Relaxed surfaces of TaFeSi2 (Pbam)

Miller indices refer to the conventional cell with roughly a = 8.7 Å, b = 9.6 Å, c = 7.6 Å. A slab's termination, or an adsorbate's site, needn't be the most stable one. Unless it was free, the lattice is the bulk crystal's, which may come from another functional.

A (001) slab (24 Fe, 48 Si and 24 Ta atoms, net moment 0.2 μB), relaxed in r2SCAN with the first 36 atoms held:
96
Lattice="8.5938 0 0 0 9.5953 0 0 0 28.8023" pbc="T T F"
Ta 5.77 0.467 13.042
Ta 1.473 4.331 13.042
Ta 7.121 5.265 13.042
Ta 2.824 9.128 13.042
Fe 0 0 13.053
Fe 3.514 2.353 13.091
Fe 7.811 2.445 13.091
Fe 4.297 4.798 13.053
Fe 0.783 7.15 13.091
Fe 5.08 7.243 13.091
Si 1.38 1.733 13.822
Si 5.677 3.064 13.822
Si 2.917 6.531 13.822
Si 7.213 7.862 13.822
Si 7.606 0.987 14.98
Si 3.924 1.167 14.98
Si 8.221 3.631 14.98
Si 3.309 3.81 14.98
Si 5.285 5.785 14.98
Si 0.373 5.964 14.98
Si 4.67 8.429 14.98
Si 0.988 8.608 14.98
Si 1.38 1.733 16.138
Si 5.677 3.064 16.138
Si 2.917 6.531 16.138
Si 7.213 7.862 16.138
Fe 0 0 16.907
Ta 5.77 0.467 16.918
Fe 3.514 2.353 16.869
Fe 7.811 2.445 16.869
Ta 1.473 4.331 16.918
Fe 4.297 4.798 16.907
Ta 7.121 5.265 16.918
Fe 0.783 7.15 16.869
Fe 5.08 7.243 16.869
Ta 2.824 9.128 16.918
Si 7.596 4.058 7.23
Si 0.997 5.537 7.23
Si 3.608 0.927 7.308
Si 4.986 8.668 7.308
Si 3.14 4.266 7.441
Si 5.454 5.329 7.441
Si 7.642 0.717 7.494
Si 0.951 8.878 7.494
Si 1.348 1.686 8.605
Si 5.646 3.102 8.555
Si 2.948 6.493 8.555
Si 7.246 7.909 8.605
Fe 3.493 2.383 9.065
Fe 7.824 2.488 9.059
Fe 0.769 7.107 9.059
Fe 5.101 7.212 9.065
Ta 5.793 0.511 9.436
Ta 2.801 9.084 9.436
Fe 0 0 9.545
Ta 1.474 4.275 9.523
Fe 4.297 4.798 9.469
Ta 7.12 5.32 9.523
Si 7.544 1.078 11.235
Si 3.936 1.153 11.18
Ta 1.451 1.733 11.216
Ta 5.745 3.067 11.192
Si 8.231 3.643 11.214
Si 3.274 3.741 11.237
Si 5.32 5.854 11.237
Si 0.363 5.952 11.214
Ta 2.849 6.528 11.192
Ta 7.143 7.863 11.216
Si 4.657 8.442 11.18
Si 1.049 8.518 11.235
Si 7.572 1.043 18.72
Si 3.956 1.134 18.735
Si 8.252 3.665 18.735
Si 3.275 3.754 18.72
Si 5.319 5.842 18.72
Si 0.342 5.931 18.735
Si 4.638 8.462 18.735
Si 1.022 8.553 18.72
Ta 1.452 1.729 18.774
Ta 5.749 3.069 18.774
Ta 2.845 6.527 18.774
Ta 7.142 7.867 18.774
Ta 5.827 0.511 20.453
Ta 1.53 4.287 20.454
Ta 7.064 5.308 20.454
Ta 2.767 9.085 20.453
Fe 0 0 20.629
Fe 4.297 4.798 20.626
Fe 3.637 2.3 20.755
Fe 7.934 2.498 20.753
Fe 0.66 7.098 20.753
Fe 4.957 7.295 20.755
Si 1.485 1.697 21.457
Si 5.783 3.101 21.457
Si 2.811 6.494 21.457
Si 7.109 7.898 21.457

A (110) slab (24 Fe, 48 Si and 24 Ta atoms), relaxed in r2SCAN:
96
Lattice="7.53 0 0 0 12.8811 0 0 0 26.7019" pbc="T T F"
Si 0.001 1.918 7.325
Si 3.766 12.402 7.534
Si 0.001 8.794 7.635
Si 3.766 1.969 7.66
Si 2.578 5.98 7.904
Si 4.953 5.98 7.904
Ta 1.862 10.666 7.912
Ta 5.669 10.666 7.912
Fe 1.846 0.738 7.954
Fe 5.686 0.738 7.954
Ta 0.001 5.982 8.07
Si 3.766 8.903 8.173
Ta 1.748 3.487 8.438
Ta 5.783 3.487 8.438
Si 0.001 12.309 8.389
Fe 1.788 7.991 8.935
Fe 5.743 7.991 8.935
Ta 0.001 1.499 10.039
Si 3.766 4.319 10.022
Si 2.618 1.498 10.052
Si 4.913 1.498 10.052
Si 0.001 4.275 10.11
Fe 1.81 12.16 10.096
Fe 5.722 12.16 10.096
Fe 1.858 5.745 10.164
Fe 5.674 5.745 10.165
Si 3.766 7.135 10.153
Ta 0.001 9.903 10.15
Si 0.001 7.179 10.302
Si 2.604 9.941 10.273
Si 4.927 9.941 10.273
Fe 1.885 3.385 11.192
Fe 5.647 3.385 11.192
Si 3.766 12.084 11.505
Si 0.001 12.087 11.617
Ta 1.849 7.965 11.933
Ta 5.683 7.965 11.933
Si 0.001 2.766 12.332
Si 3.766 2.778 12.3
Si 2.61 5.365 12.346
Si 4.922 5.365 12.346
Fe 1.878 10.859 12.339
Fe 5.654 10.859 12.339
Ta 0.001 5.406 12.412
Ta 1.826 0.822 12.565
Ta 5.706 0.822 12.566
Si 0.001 9.667 12.834
Si 3.766 9.737 12.907
Si 3.766 7.463 13.795
Si 0.001 7.534 13.868
Ta 1.826 3.497 14.136
Ta 5.706 3.497 14.136
Ta 0.001 11.795 14.289
Si 3.766 1.541 14.402
Si 0.001 1.553 14.37
Fe 1.878 6.341 14.363
Fe 5.654 6.341 14.363
Si 2.61 11.835 14.356
Si 4.922 11.835 14.356
Ta 1.849 9.235 14.769
Ta 5.683 9.235 14.769
Si 0.001 5.114 15.085
Si 3.766 5.117 15.197
Fe 1.885 0.934 15.51
Fe 5.647 0.934 15.51
Si 2.604 7.26 16.429
Si 4.927 7.26 16.429
Si 0.001 10.021 16.4
Si 3.766 10.065 16.549
Fe 1.858 11.455 16.538
Fe 5.674 11.455 16.537
Si 0.001 0.045 16.592
Fe 1.81 5.041 16.606
Fe 5.722 5.04 16.606
Ta 0.001 7.298 16.551
Si 3.766 0.001 16.68
Ta 0.001 2.821 16.663
Si 2.618 2.821 16.65
Si 4.913 2.821 16.65
Fe 1.788 9.21 17.767
Fe 5.743 9.21 17.767
Ta 1.748 0.832 18.264
Ta 5.783 0.832 18.264
Si 0.001 4.892 18.313
Si 3.766 8.298 18.529
Ta 0.001 11.218 18.632
Fe 1.846 3.581 18.748
Fe 5.686 3.581 18.748
Ta 1.862 6.534 18.79
Ta 5.669 6.534 18.79
Si 2.578 11.22 18.798
Si 4.953 11.22 18.798
Si 3.766 2.35 19.042
Si 0.001 8.406 19.067
Si 3.766 4.799 19.168
Si 0.001 2.401 19.377

A (100) slab (24 Fe, 48 Si and 24 Ta atoms), relaxed in r2SCAN:
96
Lattice="7.53 0 0 0 9.5953 0 0 0 30.7362" pbc="T T F"
Si 2.585 3.08 7.469
Si 4.945 3.08 7.469
Ta 1.735 0.606 7.573
Ta 5.794 0.606 7.573
Ta 0 3.039 7.594
Si 0 5.843 7.659
Si 3.765 8.59 8.038
Si 0 8.418 8.135
Si 3.765 5.842 8.21
Fe 1.901 7.291 8.307
Fe 5.628 7.291 8.307
Fe 1.792 4.806 8.857
Fe 5.738 4.806 8.857
Si 0 1.094 9.326
Si 3.765 1.152 9.255
Fe 1.891 2.37 9.688
Fe 5.638 2.37 9.688
Si 3.765 3.807 9.906
Si 0 3.762 10.013
Ta 0 6.539 10.264
Ta 1.827 9.092 10.349
Ta 5.702 9.092 10.349
Si 2.601 6.499 10.39
Si 4.929 6.499 10.39
Ta 0 1.713 11.792
Si 2.608 1.716 11.841
Si 4.922 1.716 11.841
Ta 1.837 4.313 11.756
Ta 5.692 4.313 11.756
Si 0 8.527 12.136
Si 3.765 8.579 12.164
Fe 1.88 7.129 12.47
Fe 5.649 7.129 12.47
Si 0 5.918 12.853
Si 3.765 5.954 12.907
Fe 1.833 9.579 13.174
Fe 5.697 9.579 13.174
Si 0 3.647 13.571
Si 3.765 3.606 13.581
Fe 1.878 2.43 14.011
Fe 5.651 2.43 14.011
Si 3.765 0.963 14.2
Si 0 1.005 14.267
Si 2.609 7.863 14.602
Si 4.921 7.863 14.602
Ta 1.819 5.248 14.7
Ta 5.711 5.248 14.7
Ta 0 7.844 14.652
Ta 1.819 0.451 16.036
Ta 5.711 0.451 16.036
Ta 0 3.046 16.085
Si 2.609 3.065 16.134
Si 4.921 3.065 16.134
Si 0 5.803 16.469
Si 3.765 5.761 16.536
Fe 1.879 7.228 16.725
Fe 5.652 7.228 16.725
Si 0 8.445 17.166
Si 3.765 8.404 17.156
Fe 1.833 4.781 17.562
Fe 5.697 4.781 17.562
Si 3.765 1.156 17.829
Si 0 1.12 17.884
Fe 1.881 2.331 18.266
Fe 5.65 2.331 18.266
Si 0 3.729 18.6
Si 3.765 3.781 18.572
Ta 0 6.511 18.944
Si 2.608 6.514 18.895
Si 4.922 6.514 18.895
Ta 1.838 9.111 18.98
Ta 5.693 9.111 18.98
Si 2.601 1.702 20.347
Si 4.929 1.702 20.347
Ta 1.828 4.294 20.387
Ta 5.703 4.294 20.388
Ta 0 1.741 20.472
Si 0 8.559 20.724
Si 3.765 8.604 20.83
Fe 1.892 7.168 21.048
Fe 5.639 7.168 21.048
Si 0 5.892 21.41
Si 3.765 5.949 21.481
Fe 1.792 0.009 21.879
Fe 5.738 0.009 21.879
Fe 1.902 2.494 22.429
Fe 5.629 2.494 22.429
Si 3.765 1.044 22.527
Si 0 3.621 22.602
Si 3.765 3.792 22.699
Si 0 1.046 23.077
Ta 0 7.837 23.142
Ta 1.736 5.404 23.163
Ta 5.794 5.404 23.163
Si 2.585 7.877 23.267
Si 4.945 7.877 23.267

A (021) slab (36 Fe, 72 Si and 36 Ta atoms), relaxed in r2SCAN:
144
Lattice="8.5938 0 0 0 17.857 0 0 0 26.9171" pbc="T T F"
Si 2.957 6.085 7.479
Si 1.34 15.013 7.479
Si 0.335 3.115 8.043
Si 3.962 12.043 8.043
Si 5.402 3.231 8.148
Si 7.489 12.159 8.148
Ta 1.507 0.828 8.28
Fe 0.84 5.435 8.299
Si 4.638 7.832 8.315
Ta 2.79 9.756 8.281
Fe 3.457 14.364 8.299
Si 8.253 16.76 8.315
Fe 4.257 1.176 8.388
Fe 5.045 5.588 8.427
Si 7.256 6.428 8.446
Fe 0.039 10.104 8.388
Fe 7.846 14.517 8.427
Si 5.635 15.357 8.446
Si 0.864 7.806 8.529
Si 3.433 16.735 8.529
Ta 2.838 3.609 8.832
Ta 1.459 12.538 8.832
Ta 7.14 1.365 8.897
Ta 5.751 10.293 8.897
Ta 7.191 4.229 9.86
Ta 5.7 13.157 9.86
Ta 2.804 6.5 10.094
Ta 1.493 15.429 10.093
Si 7.586 8.802 10.167
Si 5.305 17.73 10.167
Si 2.902 1.37 10.338
Fe 0.74 2.305 10.319
Si 1.396 10.299 10.338
Fe 3.557 11.234 10.319
Fe 5.036 2.324 10.425
Si 4.652 4.575 10.442
Fe 0.006 6.726 10.445
Si 3.971 8.922 10.443
Fe 7.855 11.252 10.425
Si 8.239 13.503 10.442
Fe 4.291 15.654 10.445
Si 0.326 17.85 10.443
Si 1.046 4.664 10.587
Si 3.251 13.593 10.587
Ta 5.791 6.96 10.808
Ta 7.1 15.889 10.808
Si 7.176 2.053 11.4
Si 5.714 10.981 11.4
Si 1.364 8.308 11.505
Si 2.933 17.236 11.505
Ta 2.817 3.38 12.001
Ta 1.48 12.308 12.001
Si 7.558 5.698 12.26
Si 5.333 14.626 12.26
Fe 0.013 3.587 12.392
Si 3.962 5.783 12.396
Fe 3.526 8.022 12.446
Fe 4.284 12.516 12.392
Si 0.335 14.712 12.396
Fe 0.771 16.95 12.446
Si 4.684 1.353 12.481
Fe 7.813 8.062 12.499
Si 8.207 10.282 12.481
Fe 5.078 16.991 12.499
Si 7.2 0.083 12.628
Si 5.691 9.011 12.628
Si 0.98 1.452 12.652
Si 3.317 10.381 12.652
Ta 5.771 3.867 12.789
Ta 7.12 12.796 12.789
Ta 1.449 6.097 12.904
Ta 2.848 15.025 12.904
Ta 5.746 6.793 14.013
Ta 7.145 15.722 14.013
Ta 2.823 0.094 14.128
Ta 1.474 9.023 14.128
Si 7.614 2.509 14.265
Si 1.394 3.878 14.289
Si 5.277 11.438 14.266
Si 2.903 12.807 14.289
Si 3.91 2.608 14.436
Fe 3.516 4.827 14.418
Si 0.387 11.537 14.436
Fe 0.781 13.756 14.418
Fe 8.581 0.374 14.525
Fe 7.823 4.868 14.471
Si 8.259 7.107 14.521
Fe 4.31 9.303 14.526
Fe 5.068 13.796 14.471
Si 4.632 16.035 14.521
Si 3.261 7.192 14.657
Si 1.036 16.12 14.657
Ta 5.777 0.581 14.916
Ta 7.114 9.51 14.916
Si 5.661 4.582 15.412
Si 7.229 13.511 15.412
Si 1.417 1.909 15.517
Si 2.88 10.837 15.517
Ta 1.494 5.93 16.109
Ta 2.803 14.858 16.109
Si 5.343 8.226 16.33
Si 7.548 17.154 16.33
Fe 3.558 1.638 16.492
Si 8.268 3.968 16.474
Fe 4.303 6.164 16.472
Si 0.355 8.315 16.475
Fe 0.739 10.566 16.492
Si 4.623 12.897 16.474
Fe 8.588 15.093 16.472
Si 3.942 17.244 16.475
Fe 7.854 1.656 16.598
Si 5.692 2.591 16.579
Fe 5.037 10.585 16.598
Si 7.198 11.52 16.58
Si 3.289 4.088 16.75
Ta 7.101 6.39 16.824
Si 1.008 13.017 16.75
Ta 5.79 15.318 16.824
Ta 2.894 8.661 17.057
Ta 1.403 17.59 17.057
Ta 1.454 2.597 18.02
Ta 2.843 11.525 18.02
Ta 5.756 0.352 18.085
Ta 7.135 9.28 18.085
Si 5.161 5.084 18.388
Si 7.73 14.012 18.388
Fe 4.336 2.786 18.529
Si 2.959 6.462 18.471
Fe 0.748 7.302 18.49
Fe 8.554 11.714 18.529
Si 1.338 15.39 18.471
Fe 3.549 16.23 18.49
Ta 7.087 3.134 18.637
Si 0.341 5.058 18.602
Fe 5.137 7.455 18.618
Ta 5.804 12.062 18.637
Si 3.956 13.987 18.602
Fe 7.754 16.383 18.618
Si 3.192 0.73 18.769
Si 1.105 9.659 18.769
Si 8.259 0.847 18.874
Si 4.632 9.775 18.874
Si 7.254 6.805 19.438
Si 5.637 15.734 19.438

A (121) slab (36 Fe, 72 Si and 36 Ta atoms), relaxed in r2SCAN:
144
Lattice="11.426 0 0 -1.5013 14.8449 0 0 0 26.2256" pbc="T T F"
Si -0.174 11.21 7.538
Si 10.641 7.498 7.807
Ta 8.159 6.921 7.988
Fe 6.534 9.219 8.139
Si 7.259 3.045 8.153
Si 7.391 11.441 8.217
Si 3.002 8.52 8.304
Fe 0.743 9.21 8.298
Si 2.226 10.962 8.336
Si 5.582 7.071 8.44
Si 5.162 14.112 8.366
Si 3.458 3.152 8.508
Fe 10.427 5.171 8.484
Fe 9.504 12.461 8.466
Ta 2.67 13.586 8.547
Ta 9.319 9.675 8.726
Fe 2.744 0.959 8.815
Fe 8.292 0.98 8.772
Si -0.066 13.818 8.756
Si 8.877 14.712 8.766
Ta 4.87 11.49 8.935
Si 9.641 2.946 9.044
Ta 5.389 1.489 9.31
Ta 0.929 3.463 9.469
Ta 5.6 4.599 9.47
Ta 1.103 6.72 9.532
Si 8.207 5.054 9.742
Si 2.985 4.963 9.908
Fe 3.881 7.043 9.947
Fe 9.62 7.084 10.054
Si 7.558 8.197 10.092
Si 4.966 9.134 10.121
Ta 7.082 13.358 10.096
Ta 0.085 11.424 10.198
Si -0.251 8.784 10.295
Si 0.99 0.954 10.374
Fe 6.981 10.401 10.379
Fe 7.731 2.887 10.472
Si 2.718 11.97 10.576
Fe 4.308 13.675 10.604
Si 3.687 0.019 10.731
Ta 2.323 9.337 10.748
Si 8.953 11.623 10.668
Fe 10 13.737 10.73
Si 10.823 5.16 10.817
Si 7.266 0.695 10.946
Si 5.995 6.791 11.098
Ta 9.828 1.205 11.176
Ta 3.152 2.559 11.256
Si 5.454 11.785 11.494
Si 5.684 3.067 11.563
Fe 1.504 4.849 11.787
Si 0.67 13.486 11.791
Si 9.271 3.811 11.908
Fe 7.134 4.931 11.89
Si 2.455 7.023 11.885
Ta 9.118 9.321 11.907
Si 0.495 2.771 11.995
Fe 5.28 0.802 12.14
Si 8.659 6.584 12.063
Fe 4.458 8.191 12.223
Ta 4.297 5.282 12.334
Si 0.267 9.872 12.344
Ta -0.079 7.21 12.431
Si 8.44 13.657 12.39
Si 6.45 9.475 12.522
Si 3.901 10.477 12.624
Fe 1.816 11.534 12.576
Fe 7.534 11.581 12.59
Si 3.224 13.42 12.82
Ta -1.103 12.008 13.015
Ta 5.878 13.955 13.014
Ta 0.586 0.33 13.212
Ta 7.567 2.277 13.211
Si 3.24 0.865 13.406
Fe 10.356 2.705 13.636
Fe 4.647 2.751 13.65
Si 2.562 3.808 13.602
Si 0.013 4.811 13.704
Si 9.45 0.628 13.835
Ta 6.543 7.075 13.795
Si 6.196 4.413 13.882
Ta 2.167 9.003 13.892
Fe 2.005 6.094 14.003
Fe 1.184 13.483 14.086
Si 9.231 7.701 14.163
Si 5.968 11.514 14.231
Ta 8.772 4.964 14.319
Si 4.008 7.262 14.341
Fe -0.671 9.354 14.336
Si 8.619 10.474 14.318
Si 5.793 0.799 14.434
Fe 4.96 9.436 14.439
Si 1.01 2.5 14.732
Si 0.78 11.218 14.663
Ta 3.312 11.726 14.97
Ta 8.061 13.08 15.05
Si 0.469 7.494 15.128
Si -0.802 13.59 15.28
Si 7.066 9.125 15.409
Fe 7.89 0.548 15.496
Ta 4.141 4.948 15.478
Si 2.777 14.265 15.495
Fe 2.156 0.61 15.622
Si 3.745 2.315 15.65
Si 8.937 2.661 15.558
Fe 10.908 3.884 15.847
Fe 10.159 11.398 15.754
Si 6.715 5.501 15.93
Si 5.473 13.33 15.853
Ta 6.379 2.861 16.027
Ta 10.808 0.927 16.13
Si 1.498 5.151 16.105
Si 10.331 6.088 16.134
Fe 8.269 7.201 16.172
Fe 2.582 7.242 16.28
Si 3.478 9.322 16.318
Si 9.682 9.231 16.484
Ta 5.36 7.566 16.694
Ta 0.863 9.685 16.755
Ta 5.534 10.822 16.758
Ta 1.074 12.796 16.916
Si 8.249 11.339 17.182
Ta 1.594 2.795 17.291
Fe 3.719 13.326 17.411
Si 6.53 0.467 17.47
Ta 8.571 4.609 17.499
Fe 9.599 13.305 17.455
Si 7.512 14.418 17.46
Ta 3.794 0.699 17.679
Fe 7.463 9.114 17.742
Si 3.005 11.133 17.718
Fe 8.386 1.824 17.76
Si 0.881 7.214 17.786
Si 1.302 0.174 17.86
Si 4.238 3.324 17.89
Fe 5.721 5.075 17.928
Si 3.462 5.765 17.922
Si 10.499 2.844 18.009
Fe -0.071 5.066 18.087
Si -0.796 11.24 18.073
Ta 9.731 7.364 18.238
Si 7.249 6.787 18.419
Si 6.637 3.074 18.687

A (210) slab (36 Fe, 72 Si and 36 Ta atoms, net moment 0.1 μB), relaxed in r2SCAN with the first 53 atoms held:
144
Lattice="7.53 0 0 0 21.027 0 0 0 27.2687" pbc="T T F"
Si 2.607 7.501 11.431
Si 4.923 7.501 11.431
Ta 1.827 14.201 11.557
Ta 5.703 14.201 11.557
Ta 0 16.775 11.914
Si 2.607 2.495 11.99
Si 4.923 2.495 11.99
Fe 1.838 9.647 11.983
Fe 5.692 9.647 11.983
Si 2.607 16.8 11.975
Si 4.923 16.8 11.975
Ta 0 2.52 12.052
Ta 1.827 5.093 12.409
Ta 5.703 5.093 12.409
Si 2.607 11.793 12.534
Si 4.923 11.793 12.534
Ta 0 11.823 12.594
Si 3.765 19.248 12.8
Si 0 19.265 12.758
Ta 1.827 0.162 13.136
Ta 5.703 0.162 13.136
Si 3.765 9.15 13.288
Si 0 9.147 13.352
Si 0 14.428 13.405
Si 3.765 14.477 13.445
Fe 1.876 7.736 13.697
Fe 5.654 7.736 13.697
Fe 1.876 18.334 13.659
Fe 5.654 18.334 13.659
Si 0 6.443 13.792
Si 3.765 6.486 13.807
Fe 1.838 15.782 13.944
Fe 5.692 15.782 13.944
Si 0 4.094 14.095
Si 3.765 4.052 14.08
Fe 1.876 2.801 14.19
Fe 5.654 2.801 14.19
Fe 1.876 13.23 14.228
Fe 5.654 13.23 14.228
Si 3.765 17.087 14.442
Si 0 1.39 14.535
Si 0 17.136 14.482
Si 3.765 1.387 14.599
Ta 1.827 10.375 14.751
Ta 5.703 10.375 14.751
Si 0 12.299 15.129
Si 3.765 12.316 15.087
Ta 0 19.741 15.293
Si 2.607 19.771 15.353
Si 4.923 19.771 15.353
Ta 1.827 5.444 15.479
Ta 5.703 5.444 15.479
Ta 0 8.018 15.835
Si 2.572 16.045 7.399
Si 4.958 16.045 7.401
Ta 0 16.076 7.559
Si 2.558 11.254 8.037
Si 4.972 11.253 8.036
Fe 1.747 18.26 7.974
Fe 5.786 18.262 7.971
Ta 0 11.229 8.24
Ta 1.659 13.775 8.5
Ta 5.87 13.774 8.5
Si 2.582 20.446 8.524
Si 4.947 20.446 8.524
Si 0 7.079 8.71
Ta 0 20.353 8.747
Si 3.765 7.259 9.097
Si 3.767 17.942 9.24
Ta 1.751 8.959 9.277
Ta 5.779 8.959 9.277
Si 0 2.059 9.383
Si 0 17.806 9.472
Si 3.765 2.262 9.737
Fe 1.863 6.132 9.713
Fe 5.667 6.131 9.713
Si 3.766 15.146 9.69
Fe 1.91 16.46 9.737
Fe 5.621 16.459 9.738
Si 0 15.188 9.912
Si 3.765 12.791 10.033
Fe 1.792 3.527 10.111
Fe 5.738 3.527 10.11
Fe 1.887 0.93 10.216
Fe 5.643 0.93 10.216
Si 0 12.822 10.216
Si 3.765 4.843 10.255
Si 0 4.92 10.31
Fe 1.888 11.575 10.325
Fe 5.642 11.575 10.324
Si 3.765 10.144 10.617
Si 0 10.172 10.647
Ta 1.826 19.13 10.808
Ta 5.704 19.13 10.808
Si 3.765 21.025 11.146
Si 0 0.04 11.21
Ta 0 7.459 11.354
Si 2.612 8.024 15.809
Si 4.918 8.024 15.809
Fe 1.844 0.887 15.902
Fe 5.686 0.887 15.902
Si 2.61 14.813 15.878
Si 4.92 14.813 15.878
Ta 0 14.875 15.993
Ta 1.807 17.347 16.344
Ta 5.723 17.347 16.345
Si 2.607 3.003 16.409
Si 4.923 3.003 16.409
Ta 0 3.097 16.527
Si 0 10.614 16.906
Si 3.765 10.747 17.015
Ta 1.778 12.533 17.036
Ta 5.752 12.533 17.036
Si 0 0.405 17.218
Si 3.765 0.45 17.272
Fe 1.89 9.559 17.43
Fe 5.64 9.559 17.429
Si 0 5.642 17.593
Si 3.765 5.687 17.638
Fe 1.883 20.02 17.584
Fe 5.647 20.02 17.584
Si 0 18.724 17.653
Si 3.765 18.719 17.697
Fe 1.803 7.025 17.791
Fe 5.727 7.025 17.792
Si 3.765 8.302 18.044
Fe 1.861 4.403 18.106
Fe 5.669 4.403 18.106
Si 3.765 13.904 18.104
Fe 1.885 15.153 18.087
Fe 5.645 15.153 18.087
Si 0 8.482 18.431
Si 0 16.324 18.366
Si 0 13.825 18.461
Ta 1.74 1.618 18.613
Ta 5.79 1.618 18.613
Si 3.765 16.361 18.662
Si 3.765 3.3 18.75
Si 0 3.512 19.158
Ta 1.772 17.949 19.278
Ta 5.758 17.949 19.277
Ta 0 20.383 19.628
Si 2.561 20.42 19.901
Si 4.969 20.42 19.901
